Relaxed crystal structures

Pd72GeSi23 (P1), relaxed in r2SCAN:
{"group": "P1", "cell": {"a": 10.904, "b": 14.227, "c": 10.91, "alpha": 76.79, "beta": 115.31, "gamma": 77.91}, "sites": [["Pd", "1a", 0.8722, 0.1158, 0.0065], ["Pd", "1a", 0.1267, 0.5513, 0.3255], ["Pd", "1a", 0.3787, 0.4489, 0.6798], ["Pd", "1a", 0.6219, 0.2176, 0.6538], ["Pd", "1a", 0.8886, 0.2402, 0.6978], ["Pd", "1a", 0.1163, 0.4231, 0.6389], ["Pd", "1a", 0.3654, 0.3744, 0.9383], ["Pd", "1a", 0.6328, 0.2884, 0.3908], ["Pd", "1a", 0.4296, 0.424, 0.4586], ["Pd", "1a", 0.5626, 0.2424, 0.8719], ["Pd", "1a", 0.3126, 0.2911, 0.5738], ["Pd", "1a", 0.6884, 0.3739, 0.7645], ["Pd", "1a", 0.3723, 0.449, 0.173], ["Pd", "1a", 0.6278, 0.8837, 0.4944], ["Pd", "1a", 0.8782, 0.7825, 0.8459], ["Pd", "1a", 0.1219, 0.5504, 0.8211], ["Pd", "1a", 0.3848, 0.5759, 0.8612], ["Pd", "1a", 0.6149, 0.7574, 0.8051], ["Pd", "1a", 0.8649, 0.7079, 0.1047], ["Pd", "1a", 0.1348, 0.6251, 0.5619], ["Pd", "1a", 0.9373, 0.7569, 0.6279], ["Pd", "1a", 0.0628, 0.576, 0.0388], ["Pd", "1a", 0.8123, 0.6259, 0.7399], ["Pd", "1a", 0.1871, 0.7076, 0.9269], ["Pd", "1a", 0.872, 0.7821, 0.3397], ["Pd", "1a", 0.1287, 0.2167, 0.661], ["Pd", "1a", 0.3786, 0.1152, 0.0128], ["Pd", "1a", 0.6218, 0.8834, 0.9886], ["Pd", "1a", 0.8846, 0.9093, 0.028], ["Pd", "1a", 0.116, 0.0898, 0.9734], ["Pd", "1a", 0.3655, 0.0406, 0.2723], ["Pd", "1a", 0.6351, 0.9584, 0.7294], ["Pd", "1a", 0.438, 0.0899, 0.7952], ["Pd", "1a", 0.563, 0.9091, 0.2064], ["Pd", "1a", 0.3125, 0.9588, 0.9061], ["Pd", "1a", 0.6875, 0.0406, 0.0937], ["Pd", "1a", 0.3721, 0.1148, 0.5072], ["Pd", "1a", 0.6276, 0.5511, 0.827], ["Pd", "1a", 0.8782, 0.4496, 0.1787], ["Pd", "1a", 0.1224, 0.2167, 0.1553], ["Pd", "1a", 0.3847, 0.2423, 0.1944], ["Pd", "1a", 0.6157, 0.424, 0.1394], ["Pd", "1a", 0.8666, 0.3738, 0.4371], ["Pd", "1a", 0.1365, 0.2911, 0.8965], ["Pd", "1a", 0.938, 0.4236, 0.9625], ["Pd", "1a", 0.0629, 0.2423, 0.3726], ["Pd", "1a", 0.8135, 0.2918, 0.0744], ["Pd", "1a", 0.1872, 0.3741, 0.2602], ["Pd", "1a", 0.8773, 0.4489, 0.678], ["Pd", "1a", 0.1276, 0.884, 0.9938], ["Pd", "1a", 0.3776, 0.7831, 0.345], ["Pd", "1a", 0.6215, 0.555, 0.3162], ["Pd", "1a", 0.8859, 0.5759, 0.3618], ["Pd", "1a", 0.115, 0.7572, 0.3053], ["Pd", "1a", 0.3645, 0.7078, 0.6046], ["Pd", "1a", 0.6345, 0.6261, 0.0599], ["Pd", "1a", 0.4361, 0.7583, 0.1263], ["Pd", "1a", 0.5605, 0.5775, 0.5382], ["Pd", "1a", 0.3133, 0.6256, 0.2397], ["Pd", "1a", 0.6877, 0.708, 0.4278], ["Pd", "1a", 0.3717, 0.7824, 0.8392], ["Pd", "1a", 0.6275, 0.2173, 0.159], ["Pd", "1a", 0.8785, 0.1149, 0.513], ["Pd", "1a", 0.1215, 0.8838, 0.4879], ["Pd", "1a", 0.3845, 0.909, 0.5282], ["Pd", "1a", 0.6149, 0.0893, 0.4727], ["Pd", "1a", 0.8647, 0.0407, 0.7717], ["Pd", "1a", 0.1345, 0.9587, 0.2286], ["Pd", "1a", 0.9373, 0.09, 0.2947], ["Pd", "1a", 0.0626, 0.9091, 0.7059], ["Pd", "1a", 0.8124, 0.9584, 0.4064], ["Pd", "1a", 0.1872, 0.0406, 0.594], ["Ge", "1a", 0.6767, 0.4064, 0.52], ["Si", "1a", 0.322, 0.2598, 0.8119], ["Si", "1a", 0.5723, 0.4059, 0.9163], ["Si", "1a", 0.4277, 0.2592, 0.4183], ["Si", "1a", 0.1783, 0.7393, 0.6888], ["Si", "1a", 0.8216, 0.5939, 0.9775], ["Si", "1a", 0.0718, 0.7392, 0.0823], ["Si", "1a", 0.9284, 0.5935, 0.5848], ["Si", "1a", 0.6786, 0.0731, 0.8554], ["Si", "1a", 0.3216, 0.9272, 0.1443], ["Si", "1a", 0.5719, 0.0728, 0.2488], ["Si", "1a", 0.4285, 0.9269, 0.7516], ["Si", "1a", 0.1787, 0.4061, 0.0223], ["Si", "1a", 0.8218, 0.2592, 0.3113], ["Si", "1a", 0.0722, 0.406, 0.4152], ["Si", "1a", 0.9293, 0.2602, 0.919], ["Si", "1a", 0.6783, 0.7387, 0.1896], ["Si", "1a", 0.3202, 0.5936, 0.4777], ["Si", "1a", 0.571, 0.7394, 0.582], ["Si", "1a", 0.4278, 0.5939, 0.0838], ["Si", "1a", 0.1784, 0.0724, 0.356], ["Si", "1a", 0.8216, 0.9266, 0.6447], ["Si", "1a", 0.0717, 0.0723, 0.7494], ["Si", "1a", 0.9282, 0.9267, 0.2515]]}

Pd72Si23As (P1), relaxed in r2SCAN:
{"group": "P1", "cell": {"a": 10.907, "b": 14.224, "c": 10.915, "alpha": 76.75, "beta": 115.16, "gamma": 77.84}, "sites": [["Pd", "1a", 0.8722, 0.1158, 0.0065], ["Pd", "1a", 0.1279, 0.5516, 0.3259], ["Pd", "1a", 0.3804, 0.4496, 0.6788], ["Pd", "1a", 0.621, 0.216, 0.6547], ["Pd", "1a", 0.8885, 0.2409, 0.6995], ["Pd", "1a", 0.1182, 0.4241, 0.6383], ["Pd", "1a", 0.3662, 0.3749, 0.9375], ["Pd", "1a", 0.6329, 0.291, 0.3914], ["Pd", "1a", 0.4327, 0.4244, 0.4576], ["Pd", "1a", 0.5629, 0.2427, 0.8725], ["Pd", "1a", 0.3126, 0.2925, 0.5726], ["Pd", "1a", 0.6911, 0.3729, 0.7654], ["Pd", "1a", 0.3723, 0.4509, 0.1704], ["Pd", "1a", 0.6287, 0.8843, 0.4942], ["Pd", "1a", 0.8787, 0.7835, 0.8457], ["Pd", "1a", 0.1222, 0.5509, 0.8207], ["Pd", "1a", 0.3852, 0.5765, 0.86], ["Pd", "1a", 0.6153, 0.7582, 0.8046], ["Pd", "1a", 0.8657, 0.7082, 0.1049], ["Pd", "1a", 0.1358, 0.6261, 0.5616], ["Pd", "1a", 0.9383, 0.758, 0.6276], ["Pd", "1a", 0.0631, 0.5768, 0.0387], ["Pd", "1a", 0.8126, 0.6276, 0.7394], ["Pd", "1a", 0.1871, 0.7085, 0.9261], ["Pd", "1a", 0.8727, 0.7827, 0.3397], ["Pd", "1a", 0.1288, 0.2176, 0.6611], ["Pd", "1a", 0.3791, 0.1159, 0.0126], ["Pd", "1a", 0.622, 0.8842, 0.9877], ["Pd", "1a", 0.8854, 0.9096, 0.0285], ["Pd", "1a", 0.1162, 0.0908, 0.9729], ["Pd", "1a", 0.3665, 0.041, 0.2724], ["Pd", "1a", 0.6353, 0.9593, 0.7285], ["Pd", "1a", 0.4381, 0.091, 0.7945], ["Pd", "1a", 0.5635, 0.9095, 0.2062], ["Pd", "1a", 0.3124, 0.9599, 0.9054], ["Pd", "1a", 0.6882, 0.0408, 0.0943], ["Pd", "1a", 0.3726, 0.1154, 0.5072], ["Pd", "1a", 0.6288, 0.5514, 0.8269], ["Pd", "1a", 0.8794, 0.4507, 0.1776], ["Pd", "1a", 0.1248, 0.2174, 0.1568], ["Pd", "1a", 0.3859, 0.2434, 0.1943], ["Pd", "1a", 0.6168, 0.4249, 0.1379], ["Pd", "1a", 0.8674, 0.374, 0.4355], ["Pd", "1a", 0.1374, 0.2921, 0.8967], ["Pd", "1a", 0.9394, 0.4243, 0.962], ["Pd", "1a", 0.0633, 0.2432, 0.3726], ["Pd", "1a", 0.8142, 0.2924, 0.0737], ["Pd", "1a", 0.1887, 0.3751, 0.2603], ["Pd", "1a", 0.8797, 0.4511, 0.6778], ["Pd", "1a", 0.1285, 0.8847, 0.9938], ["Pd", "1a", 0.3781, 0.7845, 0.3443], ["Pd", "1a", 0.6203, 0.5552, 0.3144], ["Pd", "1a", 0.8861, 0.5763, 0.362], ["Pd", "1a", 0.1156, 0.7581, 0.3046], ["Pd", "1a", 0.3651, 0.7083, 0.6041], ["Pd", "1a", 0.6352, 0.6272, 0.0597], ["Pd", "1a", 0.4374, 0.7591, 0.1259], ["Pd", "1a", 0.5597, 0.579, 0.5375], ["Pd", "1a", 0.3134, 0.627, 0.2388], ["Pd", "1a", 0.6884, 0.7081, 0.4276], ["Pd", "1a", 0.3721, 0.7832, 0.8387], ["Pd", "1a", 0.6282, 0.2179, 0.1597], ["Pd", "1a", 0.8786, 0.1165, 0.5127], ["Pd", "1a", 0.1222, 0.8846, 0.4876], ["Pd", "1a", 0.3852, 0.9097, 0.5283], ["Pd", "1a", 0.6153, 0.0905, 0.4715], ["Pd", "1a", 0.8654, 0.0409, 0.7718], ["Pd", "1a", 0.135, 0.9599, 0.2282], ["Pd", "1a", 0.9381, 0.0909, 0.2946], ["Pd", "1a", 0.0627, 0.9101, 0.7056], ["Pd", "1a", 0.8131, 0.9595, 0.4062], ["Pd", "1a", 0.1874, 0.0415, 0.5939], ["As", "1a", 0.6801, 0.4087, 0.521], ["Si", "1a", 0.3222, 0.2605, 0.8111], ["Si", "1a", 0.5731, 0.4062, 0.9153], ["Si", "1a", 0.4282, 0.2594, 0.4181], ["Si", "1a", 0.1791, 0.7402, 0.6886], ["Si", "1a", 0.8217, 0.5951, 0.9765], ["Si", "1a", 0.0721, 0.74, 0.0817], ["Si", "1a", 0.9298, 0.5957, 0.584], ["Si", "1a", 0.6793, 0.0724, 0.8567], ["Si", "1a", 0.3219, 0.9283, 0.1435], ["Si", "1a", 0.5722, 0.0731, 0.2484], ["Si", "1a", 0.4288, 0.9279, 0.7513], ["Si", "1a", 0.1799, 0.4065, 0.0226], ["Si", "1a", 0.8221, 0.2597, 0.31], ["Si", "1a", 0.0723, 0.4067, 0.4145], ["Si", "1a", 0.9323, 0.2595, 0.9223], ["Si", "1a", 0.6794, 0.7396, 0.1894], ["Si", "1a", 0.3197, 0.5948, 0.4764], ["Si", "1a", 0.571, 0.7403, 0.5814], ["Si", "1a", 0.4275, 0.5959, 0.081], ["Si", "1a", 0.1793, 0.0728, 0.3565], ["Si", "1a", 0.8217, 0.9276, 0.644], ["Si", "1a", 0.0715, 0.0733, 0.749], ["Si", "1a", 0.9293, 0.9274, 0.2517]]}

LiPd72Si23 (P1), relaxed in r2SCAN:
{"group": "P1", "cell": {"a": 10.896, "b": 14.243, "c": 10.893, "alpha": 77.03, "beta": 115.94, "gamma": 78.09}, "sites": [["Pd", "1a", 0.8722, 0.1158, 0.0065], ["Pd", "1a", 0.1255, 0.549, 0.3274], ["Pd", "1a", 0.374, 0.4457, 0.6849], ["Pd", "1a", 0.6244, 0.2183, 0.6557], ["Pd", "1a", 0.8866, 0.2375, 0.6895], ["Pd", "1a", 0.1118, 0.4204, 0.6421], ["Pd", "1a", 0.3642, 0.3723, 0.9431], ["Pd", "1a", 0.6354, 0.2799, 0.3928], ["Pd", "1a", 0.4231, 0.4217, 0.4648], ["Pd", "1a", 0.5625, 0.2404, 0.8734], ["Pd", "1a", 0.3123, 0.2877, 0.577], ["Pd", "1a", 0.6765, 0.3772, 0.7599], ["Pd", "1a", 0.3757, 0.4421, 0.1842], ["Pd", "1a", 0.6261, 0.8811, 0.4963], ["Pd", "1a", 0.8785, 0.7789, 0.8482], ["Pd", "1a", 0.1224, 0.5487, 0.8232], ["Pd", "1a", 0.3854, 0.5738, 0.8657], ["Pd", "1a", 0.6146, 0.7551, 0.8072], ["Pd", "1a", 0.8646, 0.7062, 0.1061], ["Pd", "1a", 0.1326, 0.6218, 0.5638], ["Pd", "1a", 0.9357, 0.7531, 0.6298], ["Pd", "1a", 0.0641, 0.5726, 0.0413], ["Pd", "1a", 0.813, 0.6212, 0.7423], ["Pd", "1a", 0.1893, 0.7042, 0.9312], ["Pd", "1a", 0.8713, 0.7794, 0.3408], ["Pd", "1a", 0.1289, 0.2143, 0.6609], ["Pd", "1a", 0.3768, 0.1131, 0.013], ["Pd", "1a", 0.6219, 0.8805, 0.9916], ["Pd", "1a", 0.8839, 0.9076, 0.0285], ["Pd", "1a", 0.1149, 0.0868, 0.9747], ["Pd", "1a", 0.3633, 0.0396, 0.2727], ["Pd", "1a", 0.6349, 0.9552, 0.7322], ["Pd", "1a", 0.4377, 0.0867, 0.7975], ["Pd", "1a", 0.5621, 0.9075, 0.2074], ["Pd", "1a", 0.3117, 0.9557, 0.9078], ["Pd", "1a", 0.6867, 0.0392, 0.0941], ["Pd", "1a", 0.372, 0.1146, 0.5073], ["Pd", "1a", 0.6253, 0.5504, 0.8278], ["Pd", "1a", 0.8765, 0.447, 0.1793], ["Pd", "1a", 0.1143, 0.2152, 0.1484], ["Pd", "1a", 0.3813, 0.2389, 0.1951], ["Pd", "1a", 0.6152, 0.4202, 0.146], ["Pd", "1a", 0.8663, 0.3734, 0.4398], ["Pd", "1a", 0.132, 0.2889, 0.8951], ["Pd", "1a", 0.9341, 0.4209, 0.9611], ["Pd", "1a", 0.0626, 0.2399, 0.3721], ["Pd", "1a", 0.8122, 0.2891, 0.0772], ["Pd", "1a", 0.1837, 0.3705, 0.2603], ["Pd", "1a", 0.8661, 0.4437, 0.6733], ["Pd", "1a", 0.126, 0.8812, 0.9951], ["Pd", "1a", 0.3756, 0.7808, 0.3459], ["Pd", "1a", 0.6258, 0.554, 0.3215], ["Pd", "1a", 0.8861, 0.5742, 0.3626], ["Pd", "1a", 0.1154, 0.7533, 0.3094], ["Pd", "1a", 0.3626, 0.7062, 0.6062], ["Pd", "1a", 0.6341, 0.6224, 0.0613], ["Pd", "1a", 0.4334, 0.7558, 0.1279], ["Pd", "1a", 0.563, 0.5756, 0.54], ["Pd", "1a", 0.3164, 0.6197, 0.2462], ["Pd", "1a", 0.6869, 0.7072, 0.429], ["Pd", "1a", 0.3721, 0.7798, 0.8417], ["Pd", "1a", 0.6267, 0.2146, 0.1598], ["Pd", "1a", 0.8785, 0.1091, 0.5142], ["Pd", "1a", 0.1213, 0.8813, 0.4906], ["Pd", "1a", 0.3827, 0.9079, 0.528], ["Pd", "1a", 0.6147, 0.0851, 0.4764], ["Pd", "1a", 0.864, 0.0389, 0.773], ["Pd", "1a", 0.1329, 0.9558, 0.2301], ["Pd", "1a", 0.9359, 0.087, 0.2957], ["Pd", "1a", 0.0635, 0.9058, 0.7083], ["Pd", "1a", 0.812, 0.9539, 0.4085], ["Pd", "1a", 0.1865, 0.0392, 0.5939], ["Li", "1a", 0.6633, 0.4024, 0.5109], ["Si", "1a", 0.3216, 0.2582, 0.8147], ["Si", "1a", 0.5723, 0.4048, 0.9199], ["Si", "1a", 0.4299, 0.2603, 0.4196], ["Si", "1a", 0.1768, 0.7362, 0.6907], ["Si", "1a", 0.8222, 0.5909, 0.9805], ["Si", "1a", 0.0743, 0.7357, 0.0864], ["Si", "1a", 0.9245, 0.5856, 0.5889], ["Si", "1a", 0.6778, 0.0725, 0.8548], ["Si", "1a", 0.3206, 0.9248, 0.1464], ["Si", "1a", 0.5718, 0.0709, 0.2506], ["Si", "1a", 0.4274, 0.9242, 0.7529], ["Si", "1a", 0.1771, 0.4039, 0.0231], ["Si", "1a", 0.8226, 0.2567, 0.3171], ["Si", "1a", 0.0711, 0.4037, 0.4178], ["Si", "1a", 0.9165, 0.263, 0.9041], ["Si", "1a", 0.6759, 0.7355, 0.1905], ["Si", "1a", 0.3242, 0.5883, 0.4848], ["Si", "1a", 0.5707, 0.7361, 0.5841], ["Si", "1a", 0.4306, 0.5869, 0.0939], ["Si", "1a", 0.1765, 0.0722, 0.354], ["Si", "1a", 0.8223, 0.923, 0.648], ["Si", "1a", 0.0713, 0.0712, 0.75], ["Si", "1a", 0.9271, 0.9234, 0.2529]]}

MgPd72Si23 (P1), relaxed in r2SCAN:
{"group": "P1", "cell": {"a": 10.912, "b": 14.264, "c": 10.908, "alpha": 77.02, "beta": 115.96, "gamma": 78.09}, "sites": [["Pd", "1a", 0.8722, 0.1158, 0.0065], ["Pd", "1a", 0.1231, 0.5511, 0.3243], ["Pd", "1a", 0.3747, 0.4457, 0.6873], ["Pd", "1a", 0.6228, 0.2185, 0.6531], ["Pd", "1a", 0.8896, 0.2358, 0.6939], ["Pd", "1a", 0.1132, 0.4195, 0.6425], ["Pd", "1a", 0.3646, 0.3723, 0.9439], ["Pd", "1a", 0.6342, 0.2725, 0.3871], ["Pd", "1a", 0.411, 0.4218, 0.4631], ["Pd", "1a", 0.5623, 0.2401, 0.872], ["Pd", "1a", 0.3117, 0.2854, 0.5793], ["Pd", "1a", 0.6794, 0.3758, 0.7639], ["Pd", "1a", 0.3769, 0.4414, 0.186], ["Pd", "1a", 0.627, 0.8806, 0.4978], ["Pd", "1a", 0.8794, 0.7785, 0.849], ["Pd", "1a", 0.1226, 0.5484, 0.8233], ["Pd", "1a", 0.386, 0.5735, 0.8669], ["Pd", "1a", 0.6151, 0.7547, 0.8079], ["Pd", "1a", 0.8641, 0.7067, 0.1055], ["Pd", "1a", 0.1334, 0.6218, 0.5646], ["Pd", "1a", 0.9368, 0.7528, 0.6308], ["Pd", "1a", 0.0647, 0.5726, 0.041], ["Pd", "1a", 0.813, 0.6212, 0.7431], ["Pd", "1a", 0.1898, 0.7039, 0.9319], ["Pd", "1a", 0.8716, 0.7791, 0.3412], ["Pd", "1a", 0.1302, 0.2125, 0.6638], ["Pd", "1a", 0.3778, 0.1122, 0.0142], ["Pd", "1a", 0.6222, 0.8799, 0.9929], ["Pd", "1a", 0.8842, 0.9075, 0.029], ["Pd", "1a", 0.116, 0.0861, 0.9763], ["Pd", "1a", 0.3644, 0.0387, 0.274], ["Pd", "1a", 0.6359, 0.9543, 0.7341], ["Pd", "1a", 0.4389, 0.0855, 0.7991], ["Pd", "1a", 0.5628, 0.9072, 0.2086], ["Pd", "1a", 0.3127, 0.9552, 0.9089], ["Pd", "1a", 0.6873, 0.0384, 0.0942], ["Pd", "1a", 0.3729, 0.1127, 0.5093], ["Pd", "1a", 0.6262, 0.5497, 0.8293], ["Pd", "1a", 0.8772, 0.447, 0.18], ["Pd", "1a", 0.116, 0.2142, 0.151], ["Pd", "1a", 0.3812, 0.2382, 0.1947], ["Pd", "1a", 0.6164, 0.4201, 0.148], ["Pd", "1a", 0.8691, 0.3713, 0.4393], ["Pd", "1a", 0.1341, 0.2881, 0.8974], ["Pd", "1a", 0.9358, 0.4206, 0.9631], ["Pd", "1a", 0.064, 0.2391, 0.3739], ["Pd", "1a", 0.8135, 0.2889, 0.0782], ["Pd", "1a", 0.1833, 0.3703, 0.2601], ["Pd", "1a", 0.8707, 0.4438, 0.6773], ["Pd", "1a", 0.1262, 0.8811, 0.9958], ["Pd", "1a", 0.3759, 0.7808, 0.3465], ["Pd", "1a", 0.6272, 0.5593, 0.3175], ["Pd", "1a", 0.8884, 0.574, 0.3637], ["Pd", "1a", 0.1154, 0.7538, 0.3093], ["Pd", "1a", 0.3632, 0.7061, 0.6073], ["Pd", "1a", 0.6346, 0.6227, 0.0604], ["Pd", "1a", 0.4327, 0.7569, 0.1274], ["Pd", "1a", 0.5605, 0.5767, 0.5405], ["Pd", "1a", 0.3178, 0.6194, 0.2472], ["Pd", "1a", 0.6877, 0.708, 0.4307], ["Pd", "1a", 0.3727, 0.7796, 0.8422], ["Pd", "1a", 0.6265, 0.2145, 0.1564], ["Pd", "1a", 0.8811, 0.1071, 0.516], ["Pd", "1a", 0.1214, 0.8809, 0.491], ["Pd", "1a", 0.3833, 0.9071, 0.529], ["Pd", "1a", 0.615, 0.0825, 0.478], ["Pd", "1a", 0.8637, 0.0386, 0.7732], ["Pd", "1a", 0.133, 0.9557, 0.2305], ["Pd", "1a", 0.9366, 0.0864, 0.2961], ["Pd", "1a", 0.0646, 0.9048, 0.7096], ["Pd", "1a", 0.8123, 0.9534, 0.409], ["Pd", "1a", 0.1872, 0.0381, 0.595], ["Mg", "1a", 0.6575, 0.4025, 0.5041], ["Si", "1a", 0.3223, 0.2574, 0.8165], ["Si", "1a", 0.5731, 0.4042, 0.9221], ["Si", "1a", 0.4276, 0.2578, 0.4195], ["Si", "1a", 0.1778, 0.736, 0.6916], ["Si", "1a", 0.823, 0.5907, 0.981], ["Si", "1a", 0.0751, 0.7353, 0.0872], ["Si", "1a", 0.9253, 0.5865, 0.5887], ["Si", "1a", 0.6781, 0.0725, 0.8547], ["Si", "1a", 0.3212, 0.9245, 0.1472], ["Si", "1a", 0.5728, 0.0709, 0.251], ["Si", "1a", 0.4284, 0.9237, 0.7538], ["Si", "1a", 0.1779, 0.4041, 0.0235], ["Si", "1a", 0.8243, 0.2544, 0.3168], ["Si", "1a", 0.073, 0.4044, 0.4176], ["Si", "1a", 0.9198, 0.2621, 0.908], ["Si", "1a", 0.6762, 0.7351, 0.1913], ["Si", "1a", 0.3216, 0.5891, 0.4852], ["Si", "1a", 0.571, 0.7365, 0.5848], ["Si", "1a", 0.4303, 0.5868, 0.0936], ["Si", "1a", 0.1773, 0.0711, 0.3554], ["Si", "1a", 0.8235, 0.9222, 0.6491], ["Si", "1a", 0.0725, 0.0693, 0.7522], ["Si", "1a", 0.9273, 0.923, 0.2533]]}

Pd72PtSi23 (P1), relaxed in r2SCAN:
{"group": "P1", "cell": {"a": 10.903, "b": 14.239, "c": 10.931, "alpha": 77.05, "beta": 115.67, "gamma": 78.13}, "sites": [["Pd", "1a", 0.8722, 0.1158, 0.0065], ["Pd", "1a", 0.1193, 0.5535, 0.3191], ["Pd", "1a", 0.3779, 0.4486, 0.6834], ["Pd", "1a", 0.622, 0.2225, 0.6475], ["Pd", "1a", 0.8944, 0.2367, 0.6985], ["Pd", "1a", 0.1168, 0.4212, 0.6394], ["Pd", "1a", 0.3646, 0.3752, 0.9391], ["Pd", "1a", 0.6307, 0.2742, 0.3776], ["Pd", "1a", 0.4041, 0.4264, 0.4546], ["Pd", "1a", 0.562, 0.242, 0.8684], ["Pd", "1a", 0.3121, 0.2876, 0.5764], ["Pd", "1a", 0.6862, 0.376, 0.7678], ["Pd", "1a", 0.3772, 0.4435, 0.183], ["Pd", "1a", 0.6262, 0.8819, 0.4956], ["Pd", "1a", 0.8779, 0.7814, 0.8454], ["Pd", "1a", 0.1196, 0.5501, 0.8184], ["Pd", "1a", 0.3833, 0.5759, 0.8608], ["Pd", "1a", 0.6132, 0.7577, 0.8029], ["Pd", "1a", 0.862, 0.7088, 0.1018], ["Pd", "1a", 0.1321, 0.6237, 0.5605], ["Pd", "1a", 0.9352, 0.7554, 0.6263], ["Pd", "1a", 0.0631, 0.5752, 0.0368], ["Pd", "1a", 0.8108, 0.6253, 0.7395], ["Pd", "1a", 0.1865, 0.7067, 0.9259], ["Pd", "1a", 0.8696, 0.7812, 0.3375], ["Pd", "1a", 0.1306, 0.2145, 0.6609], ["Pd", "1a", 0.3792, 0.1133, 0.0129], ["Pd", "1a", 0.6196, 0.8807, 0.9899], ["Pd", "1a", 0.882, 0.9096, 0.0253], ["Pd", "1a", 0.1162, 0.0877, 0.9752], ["Pd", "1a", 0.3648, 0.0396, 0.2723], ["Pd", "1a", 0.635, 0.9568, 0.7315], ["Pd", "1a", 0.439, 0.0876, 0.7969], ["Pd", "1a", 0.5624, 0.9087, 0.2067], ["Pd", "1a", 0.31, 0.9585, 0.9041], ["Pd", "1a", 0.6862, 0.0395, 0.0906], ["Pd", "1a", 0.3722, 0.1149, 0.5068], ["Pd", "1a", 0.6239, 0.5532, 0.8239], ["Pd", "1a", 0.8774, 0.4506, 0.1778], ["Pd", "1a", 0.1182, 0.2146, 0.1523], ["Pd", "1a", 0.3803, 0.2399, 0.1915], ["Pd", "1a", 0.616, 0.4226, 0.1412], ["Pd", "1a", 0.8709, 0.3726, 0.4362], ["Pd", "1a", 0.1383, 0.2885, 0.8991], ["Pd", "1a", 0.9384, 0.4219, 0.965], ["Pd", "1a", 0.0633, 0.2409, 0.3718], ["Pd", "1a", 0.8141, 0.2906, 0.0763], ["Pd", "1a", 0.1829, 0.3718, 0.2572], ["Pd", "1a", 0.8839, 0.4464, 0.6864], ["Pd", "1a", 0.1245, 0.8837, 0.9915], ["Pd", "1a", 0.3752, 0.7836, 0.3424], ["Pd", "1a", 0.6188, 0.5639, 0.305], ["Pd", "1a", 0.8861, 0.5759, 0.3611], ["Pd", "1a", 0.1128, 0.7566, 0.304], ["Pd", "1a", 0.3604, 0.7085, 0.602], ["Pd", "1a", 0.6317, 0.6263, 0.0533], ["Pd", "1a", 0.4296, 0.761, 0.1203], ["Pd", "1a", 0.5568, 0.5799, 0.5364], ["Pd", "1a", 0.3127, 0.6241, 0.24], ["Pd", "1a", 0.6865, 0.7092, 0.4276], ["Pd", "1a", 0.3703, 0.7824, 0.837], ["Pd", "1a", 0.625, 0.2163, 0.1513], ["Pd", "1a", 0.8805, 0.1112, 0.5141], ["Pd", "1a", 0.1188, 0.8832, 0.4864], ["Pd", "1a", 0.3823, 0.909, 0.5269], ["Pd", "1a", 0.6142, 0.0845, 0.4747], ["Pd", "1a", 0.8625, 0.0406, 0.7703], ["Pd", "1a", 0.1326, 0.9575, 0.2281], ["Pd", "1a", 0.936, 0.0884, 0.2942], ["Pd", "1a", 0.0622, 0.9081, 0.7049], ["Pd", "1a", 0.811, 0.9564, 0.4057], ["Pd", "1a", 0.1863, 0.0399, 0.5925], ["Pt", "1a", 0.6646, 0.4048, 0.5078], ["Si", "1a", 0.3227, 0.2587, 0.8141], ["Si", "1a", 0.5747, 0.406, 0.9179], ["Si", "1a", 0.4266, 0.2603, 0.4155], ["Si", "1a", 0.1761, 0.7385, 0.6873], ["Si", "1a", 0.821, 0.5933, 0.9765], ["Si", "1a", 0.0718, 0.7386, 0.0819], ["Si", "1a", 0.9239, 0.5898, 0.5841], ["Si", "1a", 0.6769, 0.0767, 0.8493], ["Si", "1a", 0.3202, 0.9266, 0.1431], ["Si", "1a", 0.5725, 0.0731, 0.2484], ["Si", "1a", 0.4274, 0.9264, 0.7508], ["Si", "1a", 0.1793, 0.4067, 0.0214], ["Si", "1a", 0.8226, 0.2569, 0.3118], ["Si", "1a", 0.0735, 0.4054, 0.4151], ["Si", "1a", 0.9248, 0.261, 0.9134], ["Si", "1a", 0.6746, 0.7353, 0.1894], ["Si", "1a", 0.317, 0.5929, 0.4777], ["Si", "1a", 0.5686, 0.738, 0.5811], ["Si", "1a", 0.4254, 0.5902, 0.085], ["Si", "1a", 0.1776, 0.0719, 0.3552], ["Si", "1a", 0.8215, 0.9249, 0.6451], ["Si", "1a", 0.0708, 0.0725, 0.75], ["Si", "1a", 0.9256, 0.9252, 0.2494]]}
